Relaxed surfaces of AgIn3P2Se2 (P-4m2)

Miller indices refer to the conventional cell with roughly a = 4.2 Å, c = 12.3 Å. A slab's termination, or an adsorbate's site, needn't be the most stable one. Unless it was free, the lattice is the bulk crystal's, which may come from another functional.

A (001) slab (AgIn3P2Se2), relaxed in r2SCAN+rVV10 with the first 4 atoms held:
8
Lattice="4.1753 0 0 0 4.1753 0 0 0 24.9724" pbc="T T F"
In 2.088 2.088 10.362
P 0 2.088 11.82
In 0 0 13.286
P 2.088 0 14.752
Ag 0 0 7.349
Se 2.088 0 8.694
In 2.088 2.088 16.289
Se 0 2.088 17.78
